Relaxed crystal structures

TiTe2 (P63mc), relaxed in r2SCAN+D4:
{"group": "P6_3mc", "cell": {"a": 3.776, "c": 13.748}, "sites": [["Ti", "2b", "1/3", "2/3", 0], ["Te", "2a", 0, 0, 0.1245], ["Te", "2b", "1/3", "2/3", 0.3763]]}

TiTeS (P3m1), relaxed in r2SCAN+D4:
{"group": "P3m1", "cell": {"a": 3.6, "c": 12.94}, "sites": [["Ti", "1b", "1/3", "2/3", 0], ["Te", "1a", 0, 0, 0.1443], ["Te", "1b", "1/3", "2/3", 0.4292], ["Ti", "1c", "2/3", "1/3", 0.5734], ["S", "1a", 0, 0, 0.6661], ["S", "1c", "2/3", "1/3", 0.9074]]}

TiNI (R-3m), relaxed in r2SCAN+D4:
{"group": "R-3m", "cell": {"a": 3.543, "c": 30.863}, "sites": [["Ti", "6c", 0, 0, 0.1299], ["N", "6c", 0, 0, 0.1933], ["I", "6c", 0, 0, 0.3936]]}

TiTeSe (C2/m), relaxed in r2SCAN+D4:
{"group": "I2/m", "cell": {"a": 6.374, "b": 3.65, "c": 12.991, "beta": 91.64}, "sites": [["Ti", "4i", 0.0148, 0, 0.2502], ["Se", "4i", 0.3307, 0, 0.1358], ["Te", "4i", 0.6789, 0, 0.3834]]}
